Relaxed structures from a DFT study of an adlayer of chd on Rh(111)

They can include metastable forms and reference structures, such as a clean host or a free molecule. Learned potentials proposed many of the starting structures, and made any amorphous part.

A slab (C18H24Rh64), relaxed in rev-vdW-DF2 with the first 32 atoms held:
106
Lattice="10.7803 0 0 -5.3901 9.336 0 0 0 25" pbc="T T F"
Rh 0 1.556 6
Rh 2.695 1.556 6
Rh 5.39 1.556 6
Rh 8.085 1.556 6
Rh -1.347 3.89 6
Rh 1.347 3.89 6
Rh 4.043 3.89 6
Rh 6.738 3.89 6
Rh -2.695 6.224 6
Rh 0 6.224 6
Rh 2.695 6.224 6
Rh 5.39 6.224 6
Rh -4.043 8.558 6
Rh -1.348 8.558 6
Rh 1.348 8.558 6
Rh 4.043 8.558 6
Rh 1.347 0.778 8.2
Rh 4.043 0.778 8.2
Rh 6.738 0.778 8.2
Rh 9.433 0.778 8.2
Rh 0 3.112 8.2
Rh 2.695 3.112 8.2
Rh 5.39 3.112 8.2
Rh 8.085 3.112 8.2
Rh -1.347 5.446 8.2
Rh 1.347 5.446 8.2
Rh 4.043 5.446 8.2
Rh 6.738 5.446 8.2
Rh -2.695 7.78 8.2
Rh 0 7.78 8.2
Rh 2.695 7.78 8.2
Rh 5.39 7.78 8.2
Rh 5.376 0.008 10.344
Rh 8.095 0.007 10.346
Rh 1.343 6.994 10.346
Rh 0.012 0.015 10.382
Rh 2.687 0.006 10.385
Rh -1.347 2.337 10.386
Rh 1.345 2.333 10.411
Rh 4.021 2.343 10.384
Rh 6.746 2.323 10.381
Rh -2.694 4.665 10.38
Rh 0.002 4.651 10.386
Rh 2.69 4.668 10.384
Rh 5.38 4.664 10.38
Rh -4.046 7.013 10.383
Rh -1.345 7.02 10.381
Rh 4.023 6.998 10.381
Rh 5.374 1.565 12.487
Rh 6.707 3.903 12.521
Rh -2.697 6.214 12.515
Rh -0.017 6.22 12.492
Rh 5.39 6.244 12.514
Rh 1.339 8.567 12.458
Rh 4.044 8.563 12.489
Rh 2.651 1.504 12.61
Rh -0.044 1.624 12.617
Rh -1.385 3.915 12.646
Rh 1.41 3.89 12.61
Rh 8.026 1.525 12.667
Rh 4.063 3.905 12.654
Rh 2.672 6.291 12.668
Rh -4.058 8.529 12.656
Rh -1.295 8.54 12.673
C 3.945 0.295 14.643
C 2.545 0.696 14.619
C 9.028 1.101 14.642
C -0.703 2.11 14.621
H 6.531 3.28 14.612
C 2.142 4.226 14.618
C 1.797 5.641 14.64
H -2.078 6.38 14.624
H 4.936 6.697 14.619
C -1.186 3.515 14.714
C 3.598 3.936 14.718
C -3.818 8.912 14.72
H 9.327 0.056 14.809
H 4.699 1.079 14.805
C 7.643 1.434 14.77
H 0.742 5.908 14.8
C 2.781 6.67 14.774
C -1.038 8.267 14.78
H 6.973 0.595 14.993
H 3.787 2.905 15.041
H -0.393 4.2 15.035
H 2.392 7.671 14.995
H 0.024 8.112 15.007
H -4.808 9.257 15.043
H 2.297 1.626 15.151
H 0.22 1.86 15.163
H 1.458 3.553 15.154
C 7.22 2.767 15.335
C 4.145 6.364 15.341
C -1.979 7.233 15.345
C 8.398 3.679 15.651
H -2.72 4.723 15.685
H 5.408 4.653 15.7
C 4.336 4.887 15.659
H 6.687 6.981 15.697
C -3.358 7.797 15.66
H 6.6 2.608 16.238
H 4.318 6.981 16.244
H -1.531 6.779 16.25
H 8.768 3.435 16.669
H 3.933 4.691 16.676
H -3.333 8.243 16.677

A slab (C18H24Rh64), relaxed in rev-vdW-DF2 with the first 32 atoms held:
106
Lattice="10.7803 0 0 -5.3901 9.336 0 0 0 25" pbc="T T F"
Rh 0 1.556 6
Rh 2.695 1.556 6
Rh 5.39 1.556 6
Rh 8.085 1.556 6
Rh -1.347 3.89 6
Rh 1.347 3.89 6
Rh 4.043 3.89 6
Rh 6.738 3.89 6
Rh -2.695 6.224 6
Rh 0 6.224 6
Rh 2.695 6.224 6
Rh 5.39 6.224 6
Rh -4.043 8.558 6
Rh -1.348 8.558 6
Rh 1.348 8.558 6
Rh 4.043 8.558 6
Rh 1.347 0.778 8.2
Rh 4.043 0.778 8.2
Rh 6.738 0.778 8.2
Rh 9.433 0.778 8.2
Rh 0 3.112 8.2
Rh 2.695 3.112 8.2
Rh 5.39 3.112 8.2
Rh 8.085 3.112 8.2
Rh -1.347 5.446 8.2
Rh 1.347 5.446 8.2
Rh 4.043 5.446 8.2
Rh 6.738 5.446 8.2
Rh -2.695 7.78 8.2
Rh 0 7.78 8.2
Rh 2.695 7.78 8.2
Rh 5.39 7.78 8.2
Rh 10.767 0.006 10.344
Rh 6.734 6.997 10.347
Rh 2.706 0.011 10.351
Rh 5.4 0.018 10.384
Rh 8.075 0.006 10.386
Rh 1.353 2.323 10.378
Rh 4.041 2.339 10.387
Rh 6.735 2.335 10.412
Rh 9.41 2.34 10.379
Rh -0.017 4.66 10.377
Rh 2.695 4.668 10.378
Rh 5.393 4.652 10.386
Rh 8.075 4.675 10.378
Rh -1.363 7.002 10.389
Rh 1.344 7.016 10.381
Rh 4.049 7.021 10.383
Rh -0.018 1.565 12.485
Rh 1.322 3.898 12.513
Rh 0.012 6.234 12.515
Rh 2.692 6.219 12.513
Rh 5.372 6.226 12.496
Rh -4.051 8.573 12.458
Rh -1.338 8.559 12.502
Rh 8.042 1.511 12.613
Rh 5.342 1.628 12.621
Rh -1.346 3.901 12.62
Rh 4.005 3.92 12.645
Rh 6.797 3.893 12.605
Rh 2.633 1.529 12.675
Rh -2.697 6.308 12.681
Rh 1.327 8.539 12.653
Rh 4.091 8.545 12.677
C 9.326 0.313 14.65
C 7.933 0.734 14.622
C 4.666 2.124 14.623
H 1.133 3.342 14.606
C 7.548 4.281 14.628
H -0.033 5.396 14.649
C 7.084 5.658 14.567
H 3.263 6.404 14.625
C 3.604 1.126 14.652
C 4.198 3.533 14.716
C -1.767 4.068 14.699
H 6.003 5.848 14.685
C 1.554 8.961 14.709
H 3.889 0.078 14.824
H 10.088 1.087 14.815
C 2.223 1.477 14.776
C -2.784 6.742 14.779
C 4.32 8.279 14.787
H -3.245 7.725 14.944
H 1.544 0.647 15.005
H 5.001 4.204 15.044
H 5.377 8.106 15.024
H 0.565 9.316 15.02
H -1.519 3.076 15.098
H 6.906 3.556 15.147
H 7.701 1.666 15.159
H 5.587 1.87 15.167
C 1.812 2.82 15.331
C -0.885 5.156 15.332
C 3.361 7.257 15.346
H 1.234 7.025 15.649
C 1.982 7.831 15.644
C 3.002 3.713 15.65
H 2.679 4.761 15.686
C -1.603 6.462 15.673
H -0.892 7.303 15.658
H 1.185 2.673 16.232
H -0.401 4.747 16.239
H 3.797 6.802 16.256
H 3.367 3.461 16.669
H -1.998 6.407 16.709
H 1.991 8.26 16.669

A slab (C24H32Rh64), relaxed in rev-vdW-DF2 with the first 32 atoms held:
120
Lattice="10.7803 0 0 -5.3901 9.336 0 0 0 25" pbc="T T F"
Rh 0 1.556 6
Rh 2.695 1.556 6
Rh 5.39 1.556 6
Rh 8.085 1.556 6
Rh -1.347 3.89 6
Rh 1.347 3.89 6
Rh 4.043 3.89 6
Rh 6.738 3.89 6
Rh -2.695 6.224 6
Rh 0 6.224 6
Rh 2.695 6.224 6
Rh 5.39 6.224 6
Rh -4.043 8.558 6
Rh -1.348 8.558 6
Rh 1.348 8.558 6
Rh 4.043 8.558 6
Rh 1.347 0.778 8.2
Rh 4.043 0.778 8.2
Rh 6.738 0.778 8.2
Rh 9.433 0.778 8.2
Rh 0 3.112 8.2
Rh 2.695 3.112 8.2
Rh 5.39 3.112 8.2
Rh 8.085 3.112 8.2
Rh -1.347 5.446 8.2
Rh 1.347 5.446 8.2
Rh 4.043 5.446 8.2
Rh 6.738 5.446 8.2
Rh -2.695 7.78 8.2
Rh 0 7.78 8.2
Rh 2.695 7.78 8.2
Rh 5.39 7.78 8.2
Rh 0.016 0.008 10.399
Rh 2.677 0.003 10.385
Rh 5.382 0.002 10.378
Rh 8.1 0.004 10.397
Rh 1.344 2.342 10.388
Rh 4.037 2.325 10.366
Rh 6.742 2.329 10.377
Rh 9.437 2.317 10.384
Rh -0.008 4.679 10.404
Rh 2.677 4.668 10.37
Rh 5.379 4.657 10.372
Rh 8.077 4.66 10.365
Rh -1.365 7.019 10.366
Rh 1.346 7.023 10.354
Rh 4.044 7.002 10.356
Rh 6.73 7.01 10.369
Rh 5.375 1.563 12.508
Rh -1.361 3.896 12.502
Rh 4.047 3.905 12.504
Rh -2.736 6.196 12.511
Rh -0.031 6.24 12.545
Rh 2.665 6.239 12.488
Rh 2.728 1.527 12.572
Rh 0.056 1.574 12.615
Rh 8.086 1.564 12.642
Rh 6.715 3.916 12.616
Rh 5.324 6.241 12.595
Rh -1.373 8.506 12.649
Rh 1.352 8.575 12.606
Rh 4.024 8.571 12.562
Rh 1.367 3.953 12.714
Rh -4.039 8.526 12.69
H -0.135 6.604 14.29
H 4.218 8.323 14.289
C 4.937 7.337 14.356
C -0.536 7.726 14.402
C 8.079 2.422 14.544
H 8.933 3.151 14.465
C 2.269 1.46 14.617
C 0.877 1.964 14.581
C 6.842 3.256 14.6
H 4.052 3.958 14.563
C 0.687 8.56 14.602
H 5.93 2.622 14.691
C 0.749 3.405 14.721
H -3.805 6.946 14.735
C -4.478 7.824 14.688
H 5.82 0.294 14.75
H 2.329 0.391 14.796
C 1.89 4.248 14.815
H 0.085 1.364 15.046
H -0.224 3.834 14.972
H 1.674 5.285 15.087
H 3.284 6.187 15.224
C 3.22 3.708 15.285
H 4.206 1.79 15.529
C 4.242 6.64 15.456
C 3.19 2.215 15.55
H -2.224 6.958 15.578
C 6.894 4.222 15.722
H 6.207 5.069 15.723
C -1.296 7.525 15.714
C 1.527 8.065 15.715
H 2.556 8.41 15.799
H 9.08 0.953 15.856
C 8.277 1.706 15.875
C -4.49 8.475 16.081
H -1.542 8.521 16.119
H -5.27 9.249 16.135
H 7.348 1.182 16.151
H 3.53 4.248 16.195
H -3.545 8.947 16.373
H -0.441 5.685 16.492
H 2.808 2.052 16.583
C 4.716 6.634 16.716
C -0.389 6.771 16.707
C 1.037 7.238 16.66
C 7.713 4.009 16.774
C 8.574 2.785 16.94
H -1.135 3.066 16.901
C 5.938 7.397 17.12
H 6.798 6.715 17.264
H 4.179 6.076 17.491
H 1.703 6.897 17.461
H 7.726 4.731 17.599
H -0.786 6.878 17.733
H 8.423 2.367 17.952
H 5.772 7.876 18.102

A slab (C24H32Rh64), relaxed in rev-vdW-DF2 with the first 32 atoms held:
120
Lattice="10.7803 0 0 -5.3901 9.336 0 0 0 25" pbc="T T F"
Rh 0 1.556 6
Rh 2.695 1.556 6
Rh 5.39 1.556 6
Rh 8.085 1.556 6
Rh -1.347 3.89 6
Rh 1.347 3.89 6
Rh 4.043 3.89 6
Rh 6.738 3.89 6
Rh -2.695 6.224 6
Rh 0 6.224 6
Rh 2.695 6.224 6
Rh 5.39 6.224 6
Rh -4.043 8.558 6
Rh -1.348 8.558 6
Rh 1.348 8.558 6
Rh 4.043 8.558 6
Rh 1.347 0.778 8.2
Rh 4.043 0.778 8.2
Rh 6.738 0.778 8.2
Rh 9.433 0.778 8.2
Rh 0 3.112 8.2
Rh 2.695 3.112 8.2
Rh 5.39 3.112 8.2
Rh 8.085 3.112 8.2
Rh -1.347 5.446 8.2
Rh 1.347 5.446 8.2
Rh 4.043 5.446 8.2
Rh 6.738 5.446 8.2
Rh -2.695 7.78 8.2
Rh 0 7.78 8.2
Rh 2.695 7.78 8.2
Rh 5.39 7.78 8.2
Rh 1.35 2.341 10.35
Rh 9.419 2.318 10.35
Rh 2.723 0.005 10.404
Rh 5.391 0.007 10.393
Rh 4.055 2.341 10.378
Rh 6.732 2.341 10.372
Rh -0.013 4.677 10.377
Rh 2.696 4.674 10.37
Rh 5.384 4.679 10.387
Rh 8.075 4.677 10.366
Rh -1.349 7.019 10.383
Rh 1.348 7.026 10.392
Rh 4.047 6.993 10.364
Rh 6.732 6.997 10.366
Rh -5.383 9.331 10.354
Rh 2.69 9.332 10.411
Rh 0.008 1.534 12.49
Rh 2.669 1.545 12.531
Rh 5.387 1.582 12.513
Rh -1.321 3.877 12.523
Rh -2.703 6.224 12.508
Rh 0.003 6.198 12.507
Rh 2.66 6.218 12.517
Rh 4.034 8.562 12.529
Rh 8.125 1.61 12.617
Rh 1.335 3.849 12.594
Rh 4.059 3.875 12.627
Rh 6.739 3.951 12.595
Rh -4.032 8.552 12.571
Rh 5.321 6.249 12.673
Rh -1.339 8.528 12.796
Rh 1.38 8.598 12.772
H -1.47 3.39 14.286
H 4.274 8.312 14.28
H 2.304 2.124 14.426
C 8.367 2.682 14.408
C 5.049 7.421 14.434
C 2.027 3.238 14.456
H 3.056 5.113 14.54
H -0.209 5.974 14.461
C -4.378 8.027 14.539
C 7.168 3.561 14.586
C 3.292 4.02 14.576
C 6.082 0.149 14.66
H 6.421 1.169 14.843
H -3.695 7.192 14.765
C -0.74 9.236 14.761
H 6.299 2.953 14.888
C -1.211 7.902 14.887
C 1.614 8.417 14.892
H 4.022 0.743 15.067
H 2.621 8.727 15.177
C -0.281 6.774 15.264
H -2.215 7.785 15.276
H 0.361 0.531 15.436
H -2.423 5.15 15.399
H 2.087 0.233 15.647
H 0.204 2.82 15.597
H 1.814 6.37 15.562
C -4.285 9.076 15.63
H 9.268 1.041 15.658
C 8.706 1.978 15.682
C 1.143 3.379 15.691
C 7.442 4.594 15.665
C 1.12 7.216 15.653
C 4.026 3.714 15.825
H 0.873 4.439 15.813
H 6.633 5.33 15.77
H 3.752 6.216 15.82
C 4.577 6.921 15.756
H 5.068 4.006 15.921
H -0.74 6.203 16.093
H 1.128 7.505 16.727
C 8.339 2.515 16.862
C 1.917 2.898 16.943
C 3.39 3.187 16.892
C 5.129 7.364 16.905
C 7.644 3.841 17.006
C -4.558 8.389 16.985
H 1.76 1.815 17.09
H -3.628 7.9 17.344
H 6.661 3.676 17.491
H -2.572 4.474 17.718
H 8.573 1.974 17.787
H 3.961 2.995 17.808
H 1.488 3.371 17.847
H -4.806 9.138 17.759
H 4.76 6.952 17.852

A slab (C24H32Rh64), relaxed in rev-vdW-DF2 with the first 32 atoms held:
120
Lattice="10.7803 0 0 -5.3901 9.336 0 0 0 25" pbc="T T F"
Rh 0 1.556 6
Rh 2.695 1.556 6
Rh 5.39 1.556 6
Rh 8.085 1.556 6
Rh -1.347 3.89 6
Rh 1.347 3.89 6
Rh 4.043 3.89 6
Rh 6.738 3.89 6
Rh -2.695 6.224 6
Rh 0 6.224 6
Rh 2.695 6.224 6
Rh 5.39 6.224 6
Rh -4.043 8.558 6
Rh -1.348 8.558 6
Rh 1.348 8.558 6
Rh 4.043 8.558 6
Rh 1.347 0.778 8.2
Rh 4.043 0.778 8.2
Rh 6.738 0.778 8.2
Rh 9.433 0.778 8.2
Rh 0 3.112 8.2
Rh 2.695 3.112 8.2
Rh 5.39 3.112 8.2
Rh 8.085 3.112 8.2
Rh -1.347 5.446 8.2
Rh 1.347 5.446 8.2
Rh 4.043 5.446 8.2
Rh 6.738 5.446 8.2
Rh -2.695 7.78 8.2
Rh 0 7.78 8.2
Rh 2.695 7.78 8.2
Rh 5.39 7.78 8.2
Rh 2.672 0 10.359
Rh 5.389 0.013 10.354
Rh 8.088 0.01 10.373
Rh 10.757 0.002 10.379
Rh -1.335 2.346 10.414
Rh 1.341 2.349 10.385
Rh 6.737 2.326 10.371
Rh 4.027 2.353 10.367
Rh -2.681 4.656 10.373
Rh 0 4.659 10.398
Rh 2.68 4.667 10.385
Rh 5.389 4.663 10.377
Rh -1.346 7.002 10.354
Rh 1.363 7.004 10.362
Rh 4.038 7.012 10.384
Rh 6.721 6.984 10.403
Rh 4.027 3.872 12.491
Rh 6.71 3.879 12.517
Rh -2.721 6.238 12.545
Rh 0.003 6.279 12.535
Rh -4.064 8.54 12.497
Rh -1.369 8.58 12.504
Rh 1.31 8.585 12.483
Rh 2.675 1.526 12.601
Rh -0.027 1.592 12.562
Rh 5.336 1.558 12.608
Rh 8.067 1.567 12.629
Rh 2.67 6.258 12.57
Rh 1.35 3.887 12.733
Rh -1.381 3.975 12.742
Rh 5.381 6.203 12.683
Rh 3.985 8.589 12.653
H 0.602 1.358 14.333
H -2.468 6.177 14.302
C 1.733 1.681 14.431
H 7.274 3.193 14.369
C -1.657 5.307 14.449
C 7.32 2.055 14.501
C -0.358 6.04 14.55
C 5.913 1.565 14.61
C 3.096 6.679 14.598
H -4.345 8.221 14.577
C 1.758 3.152 14.704
H 0.471 5.35 14.746
C 4.24 5.788 14.652
C 3.426 8.127 14.655
H 5.899 0.48 14.83
H 2.81 3.451 14.847
H 4.059 4.726 14.834
C 5.571 6.264 14.811
H 2.541 8.735 14.892
H 6.307 5.505 15.084
H 2.19 6.338 15.117
C 5.825 7.651 15.329
H 0.364 7.961 15.432
H -2.747 9.193 15.365
C -0.369 7.152 15.524
C 2.236 0.85 15.565
C 4.557 8.427 15.63
H 10.174 0.163 15.675
H 9.165 1.797 15.726
H 5.453 3.375 15.694
C 8.074 1.793 15.752
H 4.18 2.136 15.825
C 5.26 2.29 15.773
H 7.667 4.36 15.808
C -2.122 4.828 15.831
H -0.001 3.014 15.923
C 1.017 3.423 16.009
H -1.433 4.052 16.176
H -4.312 7.619 16.222
H 0.929 4.489 16.267
C -1.2 7.117 16.583
H 4.195 8.144 16.643
C 2.211 1.329 16.822
C 7.422 1.613 16.917
C -2.137 5.98 16.87
H -3.164 6.366 16.987
C 5.928 1.745 17.058
C 1.743 2.708 17.17
H 5.484 0.762 17.313
H -1.17 7.928 17.32
H 2.623 3.311 17.48
H 2.616 0.714 17.634
H 7.998 1.409 17.827
H 5.697 2.402 17.918
H -1.889 5.561 17.864
H 1.085 2.681 18.058

A slab (C24H32Rh64), relaxed in rev-vdW-DF2 with the first 32 atoms held:
120
Lattice="10.7803 0 0 -5.3901 9.336 0 0 0 25" pbc="T T F"
Rh 0 1.556 6
Rh 2.695 1.556 6
Rh 5.39 1.556 6
Rh 8.085 1.556 6
Rh -1.347 3.89 6
Rh 1.347 3.89 6
Rh 4.043 3.89 6
Rh 6.738 3.89 6
Rh -2.695 6.224 6
Rh 0 6.224 6
Rh 2.695 6.224 6
Rh 5.39 6.224 6
Rh -4.043 8.558 6
Rh -1.348 8.558 6
Rh 1.348 8.558 6
Rh 4.043 8.558 6
Rh 1.347 0.778 8.2
Rh 4.043 0.778 8.2
Rh 6.738 0.778 8.2
Rh 9.433 0.778 8.2
Rh 0 3.112 8.2
Rh 2.695 3.112 8.2
Rh 5.39 3.112 8.2
Rh 8.085 3.112 8.2
Rh -1.347 5.446 8.2
Rh 1.347 5.446 8.2
Rh 4.043 5.446 8.2
Rh 6.738 5.446 8.2
Rh -2.695 7.78 8.2
Rh 0 7.78 8.2
Rh 2.695 7.78 8.2
Rh 5.39 7.78 8.2
Rh -0.003 0.011 10.373
Rh 2.681 0.012 10.365
Rh 5.376 0.006 10.382
Rh 8.075 0.019 10.38
Rh -1.347 2.343 10.37
Rh 1.349 2.34 10.394
Rh 4.029 2.337 10.391
Rh 6.713 2.356 10.378
Rh -2.693 4.673 10.385
Rh -0.005 4.671 10.364
Rh 2.685 4.672 10.409
Rh 5.379 4.66 10.38
Rh -1.361 6.995 10.372
Rh 1.34 7.008 10.363
Rh 4.051 7.008 10.372
Rh 6.731 7.003 10.375
Rh -1.349 3.917 12.479
Rh 4.035 3.886 12.519
Rh -4.08 8.552 12.473
Rh -1.343 8.558 12.534
Rh 1.318 8.573 12.492
Rh 5.357 1.541 12.636
Rh 0.001 1.557 12.648
Rh 8.057 1.558 12.551
Rh 1.35 3.896 12.621
Rh 0.013 6.221 12.589
Rh 2.705 6.232 12.559
Rh 5.429 6.187 12.649
Rh 4 8.554 12.577
Rh 2.688 1.524 12.699
Rh 6.771 3.906 12.667
Rh -2.704 6.267 12.688
H 7.894 1.904 14.312
H 2.873 6.628 14.314
H -1.505 8.244 14.29
C 7.098 2.786 14.408
C -1.86 7.113 14.434
C 3.696 7.498 14.354
C 5.776 2.11 14.607
C -0.624 6.295 14.56
C 5.03 6.874 14.575
C 2.102 1.081 14.716
C 0.625 1.214 14.657
C 0.142 2.555 14.668
C 1.092 3.666 14.709
H 5.764 7.701 14.673
H 4.987 2.868 14.772
H 3.239 3.842 14.846
H -0.955 5.268 14.803
H 2.404 0.049 14.91
H -0.892 2.75 14.953
H 0.625 4.598 14.99
H -0.011 0.422 15.072
H 2.427 9.011 15.383
C 2.396 3.462 15.462
H 0.504 7.872 15.489
C 3.23 8.285 15.521
H -2.288 4.028 15.599
C 5.797 1.155 15.745
C 7.586 3.415 15.716
H 1.251 6.293 15.713
C 0.281 6.809 15.667
C -2.568 7.234 15.739
H 5.023 0.385 15.813
C 2.634 2.005 15.808
H 4.318 5.266 15.834
H -3.603 7.57 15.769
C 5.069 6.068 15.859
H 3.684 1.822 16.045
H 6.052 5.607 15.999
H 6.795 4.087 16.07
H 2.387 4.088 16.377
H 8.766 1.803 16.605
C 6.698 1.274 16.739
H 2.068 1.756 16.732
C 3.763 8.077 16.741
C 7.791 2.306 16.768
C -1.924 6.993 16.901
C -0.469 6.633 17.003
C 4.787 7.023 17.045
H -0.376 5.582 17.344
H 5.727 7.517 17.362
H 6.657 0.57 17.578
H 3.423 8.694 17.58
H 7.859 2.756 17.775
H -2.483 7.08 17.839
H 0.009 7.239 17.795
H 4.463 6.44 17.927

A slab (C30H40Rh64), relaxed in rev-vdW-DF2 with the first 32 atoms held:
134
Lattice="10.7803 0 0 -5.3901 9.336 0 0 0 25" pbc="T T F"
Rh 0 1.556 6
Rh 2.695 1.556 6
Rh 5.39 1.556 6
Rh 8.085 1.556 6
Rh -1.347 3.89 6
Rh 1.347 3.89 6
Rh 4.043 3.89 6
Rh 6.738 3.89 6
Rh -2.695 6.224 6
Rh 0 6.224 6
Rh 2.695 6.224 6
Rh 5.39 6.224 6
Rh -4.043 8.558 6
Rh -1.348 8.558 6
Rh 1.348 8.558 6
Rh 4.043 8.558 6
Rh 1.347 0.778 8.2
Rh 4.043 0.778 8.2
Rh 6.738 0.778 8.2
Rh 9.433 0.778 8.2
Rh 0 3.112 8.2
Rh 2.695 3.112 8.2
Rh 5.39 3.112 8.2
Rh 8.085 3.112 8.2
Rh -1.347 5.446 8.2
Rh 1.347 5.446 8.2
Rh 4.043 5.446 8.2
Rh 6.738 5.446 8.2
Rh -2.695 7.78 8.2
Rh 0 7.78 8.2
Rh 2.695 7.78 8.2
Rh 5.39 7.78 8.2
Rh -0.005 0.008 10.377
Rh 8.088 0.01 10.358
Rh -1.355 2.345 10.406
Rh 1.328 2.328 10.379
Rh 4.043 2.328 10.394
Rh 6.745 2.341 10.364
Rh -0.019 4.653 10.381
Rh 2.703 4.673 10.361
Rh 5.387 4.653 10.382
Rh 8.069 4.662 10.424
Rh -4.034 6.999 10.375
Rh -1.37 6.986 10.37
Rh 1.334 6.995 10.361
Rh 4.061 6.997 10.37
Rh -2.706 9.334 10.358
Rh -0.013 9.327 10.362
Rh 2.688 1.525 12.506
Rh 1.359 3.941 12.496
Rh -0.038 6.249 12.528
Rh 5.393 6.229 12.506
Rh -1.362 8.546 12.512
Rh 1.337 8.528 12.499
Rh 4.017 8.59 12.513
Rh 5.363 1.536 12.563
Rh 8.041 1.535 12.622
Rh 6.665 3.875 12.6
Rh 2.712 6.312 12.578
Rh -4.071 8.576 12.603
Rh -0.031 1.526 12.681
Rh -1.299 3.893 12.653
Rh 3.966 3.885 12.705
Rh -2.691 6.237 12.746
H 1.645 4.396 14.207
H 6.082 5.974 14.243
H 5.834 1.201 14.252
H 1.211 2.583 14.31
C 6.921 1.738 14.359
C 2.81 4.401 14.43
C -3.747 6.6 14.533
C 6.692 3.194 14.577
C -0.843 3.348 14.64
C 3.107 5.852 14.561
C -4.114 8.05 14.606
C 0.194 2.277 14.653
H 7.623 3.702 14.845
H 4.186 5.942 14.755
H 9.01 2.841 14.934
H -3.26 8.629 14.999
H 4.699 7.463 15.222
H 7.915 0.103 15.509
H 4.806 2.767 15.451
H 1.275 6.493 15.517
C 5.453 8.198 15.516
H 4.962 9.175 15.453
C 7.381 1.05 15.599
H 0.499 4.727 15.626
H -1.158 5.303 15.619
H -0.315 7.988 15.59
H 3.645 0.683 15.726
H 2.768 2.599 15.745
C 5.689 3.372 15.684
C 2.814 3.688 15.734
C -0.542 4.4 15.704
C 2.36 6.55 15.68
H 2.61 7.618 15.724
H 5.362 4.41 15.822
C -3.485 6.066 15.898
C 0.412 1.732 15.996
H -2.948 5.13 16.024
H 1.122 0.915 16.116
C -0.687 8.296 16.573
C 3.945 0.2 16.663
C 7.12 1.595 16.803
C 2.776 4.367 16.896
C 6.309 2.842 16.997
C 2.759 5.862 17.003
C 6.78 6.663 16.992
C 5.919 7.889 16.953
C -0.028 2.37 17.102
C -0.72 3.704 17.072
H -1.795 3.597 17.305
H 3.767 6.207 17.305
H -4.29 8.741 17.369
H 6.931 3.626 17.472
H -0.029 6.552 17.582
H 5.05 7.771 17.625
H 7.501 1.095 17.701
H 5.498 2.64 17.722
C -0.519 7.523 17.662
H 2.754 3.804 17.836
H 2.088 6.18 17.82
C 3.642 0.74 17.858
H 3.083 1.676 17.925
H -0.304 4.336 17.879
H 6.981 6.216 17.973
H 0.25 1.97 18.084
H -2.138 7.472 19.044
C -1.123 7.92 18.98
C 4.165 0.106 19.12
H 5.175 0.523 19.325
H -0.551 7.497 19.821
H 3.542 0.373 19.988

A slab (C30H40Rh64), relaxed in rev-vdW-DF2 with the first 32 atoms held:
134
Lattice="10.7803 0 0 -5.3901 9.336 0 0 0 25" pbc="T T F"
Rh 0 1.556 6
Rh 2.695 1.556 6
Rh 5.39 1.556 6
Rh 8.085 1.556 6
Rh -1.347 3.89 6
Rh 1.347 3.89 6
Rh 4.043 3.89 6
Rh 6.738 3.89 6
Rh -2.695 6.224 6
Rh 0 6.224 6
Rh 2.695 6.224 6
Rh 5.39 6.224 6
Rh -4.043 8.558 6
Rh -1.348 8.558 6
Rh 1.348 8.558 6
Rh 4.043 8.558 6
Rh 1.347 0.778 8.2
Rh 4.043 0.778 8.2
Rh 6.738 0.778 8.2
Rh 9.433 0.778 8.2
Rh 0 3.112 8.2
Rh 2.695 3.112 8.2
Rh 5.39 3.112 8.2
Rh 8.085 3.112 8.2
Rh -1.347 5.446 8.2
Rh 1.347 5.446 8.2
Rh 4.043 5.446 8.2
Rh 6.738 5.446 8.2
Rh -2.695 7.78 8.2
Rh 0 7.78 8.2
Rh 2.695 7.78 8.2
Rh 5.39 7.78 8.2
Rh 5.391 4.678 10.348
Rh 0.001 0.014 10.376
Rh 8.083 -0.001 10.364
Rh -1.347 2.332 10.367
Rh 4.038 2.338 10.35
Rh 6.734 2.343 10.366
Rh 1.342 2.356 10.393
Rh -2.683 4.692 10.374
Rh 0.006 4.656 10.421
Rh 2.676 4.675 10.392
Rh -4.036 7.006 10.396
Rh -1.351 6.999 10.413
Rh 1.324 7.001 10.368
Rh 4.038 7.008 10.355
Rh -2.705 9.334 10.385
Rh -0.016 9.317 10.365
Rh 5.418 1.495 12.496
Rh 2.705 1.569 12.51
Rh 4.05 3.83 12.547
Rh 6.72 3.867 12.497
Rh 2.676 6.218 12.517
Rh 4.061 8.56 12.489
Rh -0.021 1.559 12.607
Rh 8.042 1.553 12.603
Rh -1.306 3.864 12.551
Rh 5.332 6.18 12.556
Rh -4.08 8.574 12.616
Rh -1.402 8.567 12.627
Rh 1.374 8.55 12.598
Rh -2.72 6.139 12.683
Rh -0.005 6.184 12.656
Rh 1.376 3.883 12.943
H -1.822 3.31 14.288
H 6.912 4.276 14.343
H 2.635 6.783 14.338
H 3.119 2.003 14.366
C 8.713 2.171 14.449
C 3.565 3.057 14.41
C 1.762 7.542 14.396
H 1.782 0.773 14.514
C 7.145 5.401 14.491
H 6.016 7.222 14.477
C -0.758 1.48 14.569
C 5.849 6.132 14.568
C 0.483 6.81 14.608
H -0.33 7.537 14.613
C -2.139 8.537 14.614
C -3.549 9.007 14.61
H 9.873 0.393 14.704
H -2.148 7.447 14.734
H 2.717 5.002 14.795
H 5.327 1.996 14.942
C 2.468 3.935 14.881
H 5.423 3.748 15.182
C 4.777 2.88 15.314
H 3.168 8.814 15.438
H -0.034 3.162 15.582
C 2.15 8.431 15.57
H 1.499 9.315 15.559
C -0.035 2.076 15.749
C 7.939 2.178 15.717
H 6.882 2.405 15.687
H 3.696 0.905 15.777
H -2.081 4.605 15.782
C -2.848 5.389 15.807
C 5.046 5.953 15.786
H 4.003 6.274 15.783
H -0.353 9.089 15.816
C -1.447 9.181 15.806
H 1.005 1.762 15.851
C 0.434 6.089 15.896
H -2.313 6.337 15.917
C -4.23 8.646 15.884
H 5.461 8.583 15.929
H -0.242 5.241 16.007
C 2.165 3.659 16.316
H 1.229 3.991 16.749
C 4.46 2.748 16.822
C 8.529 1.968 16.909
C 2.04 7.721 16.942
C 5.628 5.619 16.952
C 1.117 6.543 16.963
C -3.535 8.489 17.025
C -0.782 1.769 17.059
C 7.06 5.199 17.073
C -2.045 8.613 17.109
H 4.701 1.742 17.202
C 3.06 3.122 17.166
H 3.042 7.395 17.281
H -1.582 7.634 17.344
H 10.215 0.739 17.401
H 5.131 3.42 17.382
H 7.099 4.138 17.38
H 1.718 8.46 17.701
H 7.911 1.962 17.815
H -0.391 2.422 17.865
H 5.032 5.636 17.872
H -3.245 5.747 17.908
H 1.009 6.029 17.925
H -4.08 8.271 17.951
H -1.773 9.269 17.959
H 2.774 3.029 18.221
